Relaxed structures from a DFT study of an adlayer of cod on Ru(0001)

They can include metastable forms and reference structures, such as a clean host or a free molecule. Learned potentials proposed many of the starting structures, and made any amorphous part.

A slab (C8H12Ru100), relaxed in rev-vdW-DF2 with the first 50 atoms held:
120
Lattice="13.5531 0 0 -6.7765 11.7373 0 0 0 25" pbc="T T F"
Ru 0 1.565 6
Ru 2.711 1.565 6
Ru 5.421 1.565 6
Ru 8.132 1.565 6
Ru 10.842 1.565 6
Ru -1.355 3.912 6
Ru 1.355 3.912 6
Ru 4.066 3.912 6
Ru 6.777 3.912 6
Ru 9.487 3.912 6
Ru -2.711 6.26 6
Ru 0 6.26 6
Ru 2.711 6.26 6
Ru 5.421 6.26 6
Ru 8.132 6.26 6
Ru -4.066 8.607 6
Ru -1.355 8.607 6
Ru 1.355 8.607 6
Ru 4.066 8.607 6
Ru 6.776 8.607 6
Ru -5.421 10.955 6
Ru -2.711 10.955 6
Ru 0 10.955 6
Ru 2.711 10.955 6
Ru 5.421 10.955 6
Ru 1.355 0.782 8.138
Ru 4.066 0.782 8.138
Ru 6.777 0.782 8.138
Ru 9.487 0.782 8.138
Ru 12.198 0.782 8.138
Ru 0 3.13 8.138
Ru 2.711 3.13 8.138
Ru 5.421 3.13 8.138
Ru 8.132 3.13 8.138
Ru 10.843 3.13 8.138
Ru -1.355 5.477 8.138
Ru 1.355 5.477 8.138
Ru 4.066 5.477 8.138
Ru 6.777 5.477 8.138
Ru 9.487 5.477 8.138
Ru -2.711 7.825 8.138
Ru 0 7.825 8.138
Ru 2.711 7.825 8.138
Ru 5.421 7.825 8.138
Ru 8.132 7.825 8.138
Ru -4.066 10.172 8.138
Ru -1.355 10.172 8.138
Ru 1.355 10.172 8.138
Ru 4.066 10.172 8.138
Ru 6.777 10.172 8.138
Ru 8.133 1.548 10.265
Ru 0.002 1.565 10.278
Ru 2.708 1.563 10.271
Ru 5.426 1.565 10.274
Ru 10.843 1.569 10.268
Ru -1.358 3.91 10.271
Ru 1.354 3.911 10.267
Ru 4.075 3.913 10.281
Ru 6.78 3.933 10.264
Ru 9.489 3.915 10.27
Ru 8.115 6.243 10.276
Ru -2.701 6.265 10.277
Ru 0.001 6.252 10.284
Ru 2.71 6.258 10.274
Ru 5.435 6.251 10.267
Ru -4.063 8.603 10.277
Ru -1.355 8.608 10.275
Ru 1.356 8.605 10.275
Ru 4.06 8.612 10.264
Ru 6.783 8.604 10.27
Ru -5.42 10.96 10.27
Ru -2.71 10.954 10.272
Ru -0.002 10.952 10.275
Ru 2.72 10.958 10.282
Ru 5.422 10.957 10.264
Ru 6.772 0.749 12.332
Ru 1.36 0.782 12.338
Ru 4.075 0.79 12.335
Ru 9.488 0.779 12.333
Ru 12.194 0.781 12.34
Ru 0.001 3.134 12.341
Ru 2.703 3.112 12.331
Ru 5.384 3.079 12.329
Ru 10.875 3.114 12.328
Ru -1.351 5.476 12.338
Ru 1.361 5.474 12.339
Ru -2.692 7.839 12.339
Ru 0.008 7.818 12.34
Ru 2.675 7.846 12.33
Ru 8.165 7.886 12.33
Ru -4.069 10.163 12.336
Ru -1.356 10.173 12.339
Ru 1.366 10.169 12.339
Ru 4.071 10.169 12.334
Ru 6.79 10.199 12.325
Ru 8.146 3.092 12.356
Ru 4.054 5.441 12.379
Ru 9.515 5.496 12.377
Ru 5.442 7.864 12.355
Ru 6.785 5.476 12.804
H 8.335 3.177 14.193
H 4.08 5.798 14.23
H 5.197 7.788 14.178
C 7.579 4.077 14.315
H 9.435 5.166 14.25
C 5.947 6.879 14.31
C 8.296 5.335 14.403
C 5.226 5.624 14.383
H 6.063 2.695 14.881
H 7.43 8.269 14.936
C 6.514 3.616 15.297
C 6.987 7.332 15.322
C 5.412 4.653 15.545
C 8.102 6.307 15.562
H 4.461 4.131 15.729
H 9.049 6.841 15.738
H 6.992 3.311 16.249
H 6.487 7.604 16.273
H 5.628 5.242 16.453
H 7.904 5.716 16.473

A slab (C8H12Ru100), relaxed in rev-vdW-DF2 with the first 50 atoms held:
120
Lattice="13.5531 0 0 -6.7765 11.7373 0 0 0 25" pbc="T T F"
Ru 0 1.565 6
Ru 2.711 1.565 6
Ru 5.421 1.565 6
Ru 8.132 1.565 6
Ru 10.842 1.565 6
Ru -1.355 3.912 6
Ru 1.355 3.912 6
Ru 4.066 3.912 6
Ru 6.777 3.912 6
Ru 9.487 3.912 6
Ru -2.711 6.26 6
Ru 0 6.26 6
Ru 2.711 6.26 6
Ru 5.421 6.26 6
Ru 8.132 6.26 6
Ru -4.066 8.607 6
Ru -1.355 8.607 6
Ru 1.355 8.607 6
Ru 4.066 8.607 6
Ru 6.776 8.607 6
Ru -5.421 10.955 6
Ru -2.711 10.955 6
Ru 0 10.955 6
Ru 2.711 10.955 6
Ru 5.421 10.955 6
Ru 1.355 0.782 8.138
Ru 4.066 0.782 8.138
Ru 6.777 0.782 8.138
Ru 9.487 0.782 8.138
Ru 12.198 0.782 8.138
Ru 0 3.13 8.138
Ru 2.711 3.13 8.138
Ru 5.421 3.13 8.138
Ru 8.132 3.13 8.138
Ru 10.843 3.13 8.138
Ru -1.355 5.477 8.138
Ru 1.355 5.477 8.138
Ru 4.066 5.477 8.138
Ru 6.777 5.477 8.138
Ru 9.487 5.477 8.138
Ru -2.711 7.825 8.138
Ru 0 7.825 8.138
Ru 2.711 7.825 8.138
Ru 5.421 7.825 8.138
Ru 8.132 7.825 8.138
Ru -4.066 10.172 8.138
Ru -1.355 10.172 8.138
Ru 1.355 10.172 8.138
Ru 4.066 10.172 8.138
Ru 6.777 10.172 8.138
Ru 2.716 6.261 10.248
Ru -0.002 1.568 10.279
Ru 2.709 1.568 10.279
Ru 5.423 1.566 10.275
Ru 8.133 1.568 10.276
Ru 10.843 1.569 10.27
Ru -1.358 3.915 10.274
Ru 1.353 3.917 10.283
Ru 4.066 3.904 10.274
Ru 6.78 3.916 10.275
Ru 9.491 3.913 10.273
Ru -2.706 6.257 10.274
Ru 0.005 6.259 10.278
Ru 5.421 6.269 10.261
Ru 8.13 6.26 10.267
Ru -4.065 8.608 10.279
Ru -1.357 8.609 10.274
Ru 1.369 8.603 10.277
Ru 4.059 8.603 10.277
Ru 6.768 8.603 10.278
Ru -5.421 10.956 10.291
Ru -2.714 10.955 10.273
Ru -0.003 10.956 10.28
Ru 2.704 10.963 10.274
Ru 5.426 10.965 10.271
Ru 1.355 0.794 12.343
Ru 4.068 0.786 12.341
Ru 6.776 0.787 12.341
Ru 9.474 0.805 12.334
Ru 12.209 0.821 12.334
Ru 0.001 3.134 12.341
Ru 2.707 3.101 12.333
Ru 5.434 3.117 12.333
Ru 8.134 3.137 12.341
Ru 10.846 3.127 12.344
Ru -1.358 5.48 12.342
Ru 4.087 5.455 12.335
Ru 6.798 5.456 12.321
Ru 9.491 5.482 12.337
Ru -2.706 7.817 12.343
Ru 8.185 7.816 12.329
Ru -0.042 7.853 12.325
Ru -4.058 10.175 12.341
Ru -1.356 10.175 12.338
Ru 1.319 10.194 12.329
Ru 4.045 10.211 12.334
Ru 1.351 5.473 12.352
Ru 6.804 10.176 12.352
Ru 2.694 7.848 12.456
Ru 5.462 7.848 12.452
H 4.222 5.089 14.212
H 3.929 10.586 14.207
C 2.648 6.692 14.336
C 5.522 9 14.337
H 1.735 6.029 14.381
H 6.437 9.661 14.386
C 5.863 7.62 14.58
C 2.311 8.069 14.593
H 6.947 7.47 14.703
H 1.229 8.222 14.719
C 3.838 5.936 14.895
C 4.331 9.751 14.895
C 5.081 6.642 15.444
C 3.1 9.037 15.459
H 3.442 5.283 15.7
H 5.781 5.83 15.703
H 2.402 9.845 15.737
H 4.727 10.42 15.687
H 4.829 7.127 16.402
H 3.369 8.544 16.409

A slab (C8H12Ru100), relaxed in rev-vdW-DF2 with the first 50 atoms held:
120
Lattice="13.5531 0 0 -6.7765 11.7373 0 0 0 25" pbc="T T F"
Ru 0 1.565 6
Ru 2.711 1.565 6
Ru 5.421 1.565 6
Ru 8.132 1.565 6
Ru 10.842 1.565 6
Ru -1.355 3.912 6
Ru 1.355 3.912 6
Ru 4.066 3.912 6
Ru 6.777 3.912 6
Ru 9.487 3.912 6
Ru -2.711 6.26 6
Ru 0 6.26 6
Ru 2.711 6.26 6
Ru 5.421 6.26 6
Ru 8.132 6.26 6
Ru -4.066 8.607 6
Ru -1.355 8.607 6
Ru 1.355 8.607 6
Ru 4.066 8.607 6
Ru 6.776 8.607 6
Ru -5.421 10.955 6
Ru -2.711 10.955 6
Ru 0 10.955 6
Ru 2.711 10.955 6
Ru 5.421 10.955 6
Ru 1.355 0.782 8.138
Ru 4.066 0.782 8.138
Ru 6.777 0.782 8.138
Ru 9.487 0.782 8.138
Ru 12.198 0.782 8.138
Ru 0 3.13 8.138
Ru 2.711 3.13 8.138
Ru 5.421 3.13 8.138
Ru 8.132 3.13 8.138
Ru 10.843 3.13 8.138
Ru -1.355 5.477 8.138
Ru 1.355 5.477 8.138
Ru 4.066 5.477 8.138
Ru 6.777 5.477 8.138
Ru 9.487 5.477 8.138
Ru -2.711 7.825 8.138
Ru 0 7.825 8.138
Ru 2.711 7.825 8.138
Ru 5.421 7.825 8.138
Ru 8.132 7.825 8.138
Ru -4.066 10.172 8.138
Ru -1.355 10.172 8.138
Ru 1.355 10.172 8.138
Ru 4.066 10.172 8.138
Ru 6.777 10.172 8.138
Ru 5.405 10.948 10.249
Ru 0.009 1.566 10.274
Ru 2.71 1.567 10.276
Ru 5.421 1.568 10.276
Ru 8.137 1.564 10.264
Ru 10.842 1.554 10.281
Ru -1.356 3.917 10.27
Ru 1.354 3.91 10.274
Ru 4.065 3.912 10.274
Ru 6.779 3.917 10.28
Ru 9.487 3.912 10.27
Ru -2.709 6.26 10.277
Ru -0.005 6.257 10.274
Ru 2.713 6.256 10.277
Ru 5.423 6.253 10.286
Ru 8.131 6.262 10.275
Ru -4.068 8.604 10.271
Ru -1.358 8.605 10.266
Ru 1.357 8.597 10.27
Ru 4.064 8.63 10.292
Ru 6.777 8.606 10.273
Ru -2.71 10.947 10.283
Ru -5.407 10.959 10.262
Ru -0.011 10.958 10.264
Ru 2.724 10.958 10.265
Ru 1.394 0.799 12.331
Ru 4.075 0.775 12.34
Ru 6.742 0.802 12.324
Ru 12.211 0.824 12.34
Ru 0 3.127 12.332
Ru 2.709 3.128 12.34
Ru 5.428 3.126 12.338
Ru 8.138 3.127 12.338
Ru 10.837 3.145 12.333
Ru -1.355 5.469 12.341
Ru 1.352 5.47 12.339
Ru 4.061 5.458 12.341
Ru 6.785 5.463 12.343
Ru 9.485 5.477 12.343
Ru -2.712 7.826 12.343
Ru -0.014 7.802 12.329
Ru 2.674 7.753 12.335
Ru 8.155 7.809 12.333
Ru -4.059 10.173 12.334
Ru -1.361 10.169 12.335
Ru 1.347 10.158 12.331
Ru 6.8 10.191 12.331
Ru 9.519 0.804 12.415
Ru 5.419 7.789 12.37
Ru 4.035 10.072 12.678
H 1.27 10.447 14.089
H 6.711 10.25 14.162
C 2.47 10.43 14.241
C 5.537 10.404 14.223
H 5.643 8.264 14.334
H 12.55 0.813 14.395
C 4.901 9.119 14.445
C 9.576 0.116 14.5
H 8.69 0.706 14.809
H 1.955 8.485 14.962
C 5.346 11.693 15.007
C 2.55 9.342 15.327
C 10.721 0.372 15.463
C 3.97 8.863 15.615
H 10.761 1.449 15.695
H 3.959 7.786 15.842
H 6.036 11.695 15.875
H 2.047 9.702 16.245
H 3.711 11.604 16.42
H 4.39 9.366 16.504

A slab (C8H12Ru100), relaxed in rev-vdW-DF2 with the first 50 atoms held:
120
Lattice="13.5531 0 0 -6.7765 11.7373 0 0 0 25" pbc="T T F"
Ru 0 1.565 6
Ru 2.711 1.565 6
Ru 5.421 1.565 6
Ru 8.132 1.565 6
Ru 10.842 1.565 6
Ru -1.355 3.912 6
Ru 1.355 3.912 6
Ru 4.066 3.912 6
Ru 6.777 3.912 6
Ru 9.487 3.912 6
Ru -2.711 6.26 6
Ru 0 6.26 6
Ru 2.711 6.26 6
Ru 5.421 6.26 6
Ru 8.132 6.26 6
Ru -4.066 8.607 6
Ru -1.355 8.607 6
Ru 1.355 8.607 6
Ru 4.066 8.607 6
Ru 6.776 8.607 6
Ru -5.421 10.955 6
Ru -2.711 10.955 6
Ru 0 10.955 6
Ru 2.711 10.955 6
Ru 5.421 10.955 6
Ru 1.355 0.782 8.138
Ru 4.066 0.782 8.138
Ru 6.777 0.782 8.138
Ru 9.487 0.782 8.138
Ru 12.198 0.782 8.138
Ru 0 3.13 8.138
Ru 2.711 3.13 8.138
Ru 5.421 3.13 8.138
Ru 8.132 3.13 8.138
Ru 10.843 3.13 8.138
Ru -1.355 5.477 8.138
Ru 1.355 5.477 8.138
Ru 4.066 5.477 8.138
Ru 6.777 5.477 8.138
Ru 9.487 5.477 8.138
Ru -2.711 7.825 8.138
Ru 0 7.825 8.138
Ru 2.711 7.825 8.138
Ru 5.421 7.825 8.138
Ru 8.132 7.825 8.138
Ru -4.066 10.172 8.138
Ru -1.355 10.172 8.138
Ru 1.355 10.172 8.138
Ru 4.066 10.172 8.138
Ru 6.777 10.172 8.138
Ru -0.009 1.572 10.278
Ru 2.698 1.568 10.27
Ru 5.409 1.558 10.29
Ru 8.13 1.567 10.275
Ru 10.834 1.565 10.276
Ru -1.355 3.915 10.276
Ru 1.357 3.911 10.276
Ru 4.066 3.915 10.271
Ru 6.776 3.912 10.27
Ru 9.48 3.916 10.284
Ru -2.709 6.252 10.279
Ru -0.004 6.258 10.278
Ru 2.716 6.257 10.272
Ru 5.42 6.258 10.277
Ru 8.131 6.26 10.273
Ru -4.069 8.618 10.259
Ru -1.353 8.624 10.273
Ru 1.349 8.607 10.275
Ru 4.069 8.606 10.266
Ru 6.776 8.609 10.27
Ru -2.703 10.941 10.256
Ru -0.007 10.949 10.258
Ru -5.429 10.961 10.256
Ru 2.719 10.955 10.271
Ru 5.415 10.95 10.281
Ru 1.312 0.8 12.325
Ru 4.03 0.814 12.335
Ru 9.513 0.797 12.335
Ru 12.186 0.78 12.339
Ru 0.002 3.133 12.341
Ru 2.712 3.129 12.336
Ru 8.132 3.133 12.339
Ru 10.836 3.127 12.342
Ru 5.421 3.154 12.334
Ru -1.352 5.465 12.342
Ru 1.361 5.473 12.338
Ru 4.065 5.471 12.341
Ru 6.783 5.481 12.342
Ru 9.486 5.473 12.336
Ru 0.047 7.758 12.334
Ru 2.733 7.803 12.327
Ru 5.424 7.826 12.342
Ru 8.101 7.814 12.325
Ru 4.085 10.165 12.338
Ru 6.772 10.174 12.333
Ru 6.744 0.795 12.368
Ru -2.708 7.848 12.357
Ru 1.387 10.143 12.355
Ru -4.059 10.201 12.362
Ru -1.274 10.114 12.671
H -3.06 8.143 14.127
H 6.905 0.583 14.23
H 1.289 10.361 14.225
H 3.408 0.65 14.277
C -2.441 9.142 14.289
C 0.137 10.17 14.308
C -0.61 11.419 14.33
C -3.511 10.179 14.453
H 0.452 8.152 14.925
H -4.421 9.795 14.948
C -3.103 11.545 15.006
C -0.075 9.049 15.306
C 5.14 0.038 15.4
C -1.561 8.74 15.503
H 5.248 1.111 15.628
H -1.68 7.66 15.684
H 3.019 0.08 15.855
H 0.414 9.297 16.268
H -1.397 11.236 16.33
H -1.956 9.246 16.397

A slab (C8H12Ru100), relaxed in rev-vdW-DF2 with the first 50 atoms held:
120
Lattice="13.5531 0 0 -6.7765 11.7373 0 0 0 25" pbc="T T F"
Ru 0 1.565 6
Ru 2.711 1.565 6
Ru 5.421 1.565 6
Ru 8.132 1.565 6
Ru 10.842 1.565 6
Ru -1.355 3.912 6
Ru 1.355 3.912 6
Ru 4.066 3.912 6
Ru 6.777 3.912 6
Ru 9.487 3.912 6
Ru -2.711 6.26 6
Ru 0 6.26 6
Ru 2.711 6.26 6
Ru 5.421 6.26 6
Ru 8.132 6.26 6
Ru -4.066 8.607 6
Ru -1.355 8.607 6
Ru 1.355 8.607 6
Ru 4.066 8.607 6
Ru 6.776 8.607 6
Ru -5.421 10.955 6
Ru -2.711 10.955 6
Ru 0 10.955 6
Ru 2.711 10.955 6
Ru 5.421 10.955 6
Ru 1.355 0.782 8.138
Ru 4.066 0.782 8.138
Ru 6.777 0.782 8.138
Ru 9.487 0.782 8.138
Ru 12.198 0.782 8.138
Ru 0 3.13 8.138
Ru 2.711 3.13 8.138
Ru 5.421 3.13 8.138
Ru 8.132 3.13 8.138
Ru 10.843 3.13 8.138
Ru -1.355 5.477 8.138
Ru 1.355 5.477 8.138
Ru 4.066 5.477 8.138
Ru 6.777 5.477 8.138
Ru 9.487 5.477 8.138
Ru -2.711 7.825 8.138
Ru 0 7.825 8.138
Ru 2.711 7.825 8.138
Ru 5.421 7.825 8.138
Ru 8.132 7.825 8.138
Ru -4.066 10.172 8.138
Ru -1.355 10.172 8.138
Ru 1.355 10.172 8.138
Ru 4.066 10.172 8.138
Ru 6.777 10.172 8.138
Ru 0.019 1.558 10.272
Ru 2.701 1.571 10.264
Ru 5.42 1.568 10.266
Ru 8.132 1.565 10.27
Ru 10.832 1.559 10.266
Ru -1.349 3.909 10.283
Ru 1.369 3.902 10.266
Ru 4.066 3.919 10.257
Ru 6.777 3.91 10.28
Ru 9.476 3.917 10.275
Ru -2.715 6.266 10.285
Ru -0.001 6.265 10.272
Ru 2.713 6.261 10.277
Ru 5.421 6.264 10.278
Ru 8.134 6.259 10.276
Ru -4.064 8.607 10.28
Ru -1.357 8.61 10.269
Ru 1.352 8.611 10.274
Ru 4.065 8.609 10.278
Ru 6.774 8.607 10.278
Ru 5.423 10.948 10.285
Ru -5.428 10.954 10.264
Ru -2.714 10.953 10.267
Ru 0 10.954 10.274
Ru 2.705 10.955 10.272
Ru 12.181 0.744 12.336
Ru 4.098 0.759 12.312
Ru 6.769 0.782 12.34
Ru 9.455 0.764 12.332
Ru 5.43 3.128 12.328
Ru 8.107 3.127 12.341
Ru 10.808 3.113 12.346
Ru 1.376 5.515 12.321
Ru 4.068 5.485 12.338
Ru 6.777 5.479 12.339
Ru 9.462 5.492 12.34
Ru -2.719 7.85 12.345
Ru 0.005 7.84 12.336
Ru 2.707 7.828 12.341
Ru 5.419 7.826 12.344
Ru 8.132 7.823 12.34
Ru -4.064 10.167 12.332
Ru -1.358 10.18 12.341
Ru 1.354 10.172 12.339
Ru 4.056 10.165 12.339
Ru 6.776 10.158 12.342
Ru 1.34 0.805 12.419
Ru 2.667 3.138 12.394
Ru -0.07 3.192 12.44
Ru -1.359 5.512 12.362
C -1.298 2.926 14.203
H 11.11 3.156 14.216
C -0.55 4.167 14.336
H -1.27 5.058 14.302
H 12.063 0.762 14.402
C 1.491 1.432 14.53
C 2.229 2.705 14.482
H 3.327 2.522 14.551
H 2.193 0.582 14.656
C 12.459 1.647 14.994
H 2.562 4.717 15.067
C 1.894 3.893 15.368
C 0.311 1.276 15.479
C 0.451 4.441 15.452
H 0.52 5.535 15.563
H 0.257 0.217 15.782
H 11.764 1.648 15.858
H 0.528 1.844 16.402
H 2.204 3.631 16.402
H -0.022 4.079 16.383

A slab (C16H24Ru100), relaxed in rev-vdW-DF2 with the first 50 atoms held:
140
Lattice="13.5531 0 0 -6.7765 11.7373 0 0 0 25" pbc="T T F"
Ru 0 1.565 6
Ru 2.711 1.565 6
Ru 5.421 1.565 6
Ru 8.132 1.565 6
Ru 10.842 1.565 6
Ru -1.355 3.912 6
Ru 1.355 3.912 6
Ru 4.066 3.912 6
Ru 6.777 3.912 6
Ru 9.487 3.912 6
Ru -2.711 6.26 6
Ru 0 6.26 6
Ru 2.711 6.26 6
Ru 5.421 6.26 6
Ru 8.132 6.26 6
Ru -4.066 8.607 6
Ru -1.355 8.607 6
Ru 1.355 8.607 6
Ru 4.066 8.607 6
Ru 6.776 8.607 6
Ru -5.421 10.955 6
Ru -2.711 10.955 6
Ru 0 10.955 6
Ru 2.711 10.955 6
Ru 5.421 10.955 6
Ru 1.355 0.782 8.138
Ru 4.066 0.782 8.138
Ru 6.777 0.782 8.138
Ru 9.487 0.782 8.138
Ru 12.198 0.782 8.138
Ru 0 3.13 8.138
Ru 2.711 3.13 8.138
Ru 5.421 3.13 8.138
Ru 8.132 3.13 8.138
Ru 10.843 3.13 8.138
Ru -1.355 5.477 8.138
Ru 1.355 5.477 8.138
Ru 4.066 5.477 8.138
Ru 6.777 5.477 8.138
Ru 9.487 5.477 8.138
Ru -2.711 7.825 8.138
Ru 0 7.825 8.138
Ru 2.711 7.825 8.138
Ru 5.421 7.825 8.138
Ru 8.132 7.825 8.138
Ru -4.066 10.172 8.138
Ru -1.355 10.172 8.138
Ru 1.355 10.172 8.138
Ru 4.066 10.172 8.138
Ru 6.777 10.172 8.138
Ru 8.136 1.541 10.272
Ru 0.003 1.566 10.276
Ru 2.71 1.563 10.27
Ru 5.427 1.565 10.272
Ru 10.843 1.562 10.266
Ru -1.355 3.908 10.267
Ru 1.353 3.911 10.267
Ru 4.082 3.914 10.284
Ru 6.782 3.936 10.259
Ru 9.49 3.917 10.264
Ru 0.007 6.25 10.284
Ru 2.711 6.247 10.284
Ru 8.117 6.24 10.273
Ru -2.705 6.259 10.27
Ru 5.44 6.251 10.264
Ru -4.065 8.6 10.264
Ru -1.35 8.603 10.27
Ru 1.361 8.63 10.277
Ru 4.059 8.608 10.266
Ru 6.782 8.604 10.258
Ru 0.014 10.944 10.266
Ru 2.701 10.943 10.272
Ru -5.418 10.95 10.276
Ru -2.716 10.956 10.259
Ru 5.436 10.96 10.259
Ru 1.366 0.774 12.335
Ru 4.037 0.812 12.323
Ru 9.515 0.837 12.32
Ru 12.219 0.8 12.329
Ru -0.002 3.131 12.339
Ru 2.714 3.11 12.329
Ru 5.384 3.071 12.324
Ru 8.152 3.107 12.343
Ru 10.87 3.098 12.322
Ru 1.356 5.447 12.338
Ru -1.35 5.486 12.333
Ru -2.712 7.812 12.321
Ru -0.032 7.76 12.328
Ru 5.467 7.849 12.334
Ru 8.164 7.885 12.324
Ru -4.064 10.153 12.327
Ru 4.106 10.177 12.348
Ru 6.789 10.197 12.319
Ru 6.796 0.774 12.363
Ru 4.055 5.434 12.371
Ru 9.518 5.491 12.373
Ru 2.664 7.804 12.354
Ru -1.381 10.127 12.356
Ru 6.786 5.47 12.823
Ru 1.363 10.153 12.821
H 6.501 0.599 14.211
H 8.34 3.194 14.194
H 4.102 5.788 14.235
H 5.235 7.794 14.163
H 2.891 8.017 14.244
H 4.104 9.974 14.206
H -1.455 10.394 14.178
C 7.59 4.089 14.332
H 9.45 5.171 14.25
C 5.968 6.883 14.314
C -0.294 10.189 14.314
C 2.957 10.171 14.336
C 8.313 5.345 14.405
C 5.242 5.632 14.398
C 2.208 8.93 14.42
C 0.446 11.433 14.381
H 10.183 0.427 14.928
H 6.082 2.717 14.943
H 7.439 8.283 14.942
H -0.775 8.225 14.97
C 6.54 3.643 15.337
C 7.004 7.343 15.328
C -0.176 9.075 15.342
C 2.82 11.315 15.327
C 8.145 0.022 15.553
C 5.43 4.676 15.572
C 8.128 6.323 15.561
C 1.269 8.612 15.58
H 8.128 1.108 15.733
H 9.075 6.862 15.72
H 1.272 7.523 15.746
H 4.481 4.15 15.757
H 7.028 3.368 16.294
H 6.505 7.603 16.282
H -0.649 9.396 16.292
H 3.301 11.039 16.287
H 5.641 5.275 16.476
H 7.941 5.739 16.479
H 1.682 9.07 16.496
H 0.953 11.29 16.462

A slab (C16H24Ru100), relaxed in rev-vdW-DF2 with the first 50 atoms held:
140
Lattice="13.5531 0 0 -6.7765 11.7373 0 0 0 25" pbc="T T F"
Ru 0 1.565 6
Ru 2.711 1.565 6
Ru 5.421 1.565 6
Ru 8.132 1.565 6
Ru 10.842 1.565 6
Ru -1.355 3.912 6
Ru 1.355 3.912 6
Ru 4.066 3.912 6
Ru 6.777 3.912 6
Ru 9.487 3.912 6
Ru -2.711 6.26 6
Ru 0 6.26 6
Ru 2.711 6.26 6
Ru 5.421 6.26 6
Ru 8.132 6.26 6
Ru -4.066 8.607 6
Ru -1.355 8.607 6
Ru 1.355 8.607 6
Ru 4.066 8.607 6
Ru 6.776 8.607 6
Ru -5.421 10.955 6
Ru -2.711 10.955 6
Ru 0 10.955 6
Ru 2.711 10.955 6
Ru 5.421 10.955 6
Ru 1.355 0.782 8.138
Ru 4.066 0.782 8.138
Ru 6.777 0.782 8.138
Ru 9.487 0.782 8.138
Ru 12.198 0.782 8.138
Ru 0 3.13 8.138
Ru 2.711 3.13 8.138
Ru 5.421 3.13 8.138
Ru 8.132 3.13 8.138
Ru 10.843 3.13 8.138
Ru -1.355 5.477 8.138
Ru 1.355 5.477 8.138
Ru 4.066 5.477 8.138
Ru 6.777 5.477 8.138
Ru 9.487 5.477 8.138
Ru -2.711 7.825 8.138
Ru 0 7.825 8.138
Ru 2.711 7.825 8.138
Ru 5.421 7.825 8.138
Ru 8.132 7.825 8.138
Ru -4.066 10.172 8.138
Ru -1.355 10.172 8.138
Ru 1.355 10.172 8.138
Ru 4.066 10.172 8.138
Ru 6.777 10.172 8.138
Ru 1.364 3.915 10.244
Ru -0.005 1.573 10.28
Ru 2.71 1.556 10.266
Ru 5.425 1.575 10.271
Ru 8.154 1.559 10.264
Ru 10.819 1.559 10.273
Ru -1.341 3.918 10.28
Ru 4.061 3.923 10.256
Ru 6.76 3.924 10.253
Ru 9.493 3.911 10.268
Ru -2.713 6.26 10.27
Ru 0.012 6.259 10.29
Ru 2.705 6.254 10.28
Ru 5.416 6.261 10.289
Ru 8.136 6.259 10.271
Ru -4.068 8.613 10.274
Ru -1.355 8.607 10.272
Ru 1.351 8.617 10.28
Ru 4.072 8.61 10.266
Ru 6.777 8.607 10.28
Ru -5.415 10.956 10.273
Ru -2.712 10.953 10.27
Ru 0.005 10.967 10.277
Ru 2.713 10.98 10.264
Ru 5.421 10.966 10.27
Ru 1.34 0.755 12.326
Ru 4.094 0.774 12.325
Ru 6.709 0.785 12.325
Ru 12.273 0.782 12.328
Ru 0.019 3.129 12.349
Ru 2.734 3.103 12.327
Ru 5.412 3.123 12.306
Ru -1.398 5.506 12.321
Ru 6.827 5.471 12.316
Ru 9.493 5.506 12.328
Ru -2.708 7.825 12.335
Ru 2.691 7.828 12.313
Ru 5.455 7.835 12.338
Ru 8.14 7.825 12.338
Ru -0.034 7.852 12.33
Ru -4.061 10.18 12.34
Ru -1.373 10.173 12.33
Ru 6.808 10.178 12.329
Ru 10.872 3.141 12.371
Ru 8.107 3.155 12.355
Ru 1.305 10.198 12.371
Ru 4.126 10.192 12.352
Ru 1.342 5.503 12.463
Ru 4.104 5.514 12.478
Ru 9.496 0.789 12.823
H 2.801 2.668 14.198
H 10.564 3.246 14.247
H 8.294 3.3 14.194
H 3.928 10.023 14.176
H 1.6 10.067 14.23
C 8.687 2.196 14.324
H 0.346 3.65 14.344
C 1.271 4.306 14.309
H 2.597 8.115 14.26
C 3.502 11.115 14.322
C 10.136 2.178 14.403
C 4.169 6.561 14.401
H 5.078 7.216 14.447
C 2.053 11.127 14.393
C 4.495 5.173 14.601
C 0.94 5.681 14.595
H 5.576 5.004 14.716
H -0.141 5.843 14.716
H 6.737 1.619 14.946
C 2.438 3.522 14.882
C 2.983 7.311 14.971
H 5.444 11.671 14.978
C 11.185 0.04 15.348
C 7.769 1.522 15.331
C 3.697 4.19 15.443
C 1.733 6.605 15.504
C 8.085 0.037 15.559
C 10.876 1.528 15.569
H 11.821 2.07 15.734
H 2.018 2.877 15.683
H 4.379 3.355 15.679
H 0.365 11.228 15.72
H 1.045 7.416 15.799
H 3.374 7.96 15.783
H 7.796 2.079 16.289
H 4.364 11.219 16.305
H 3.459 4.657 16.416
H 1.982 6.077 16.442
H 10.271 1.67 16.482
H 1.912 11.639 16.474
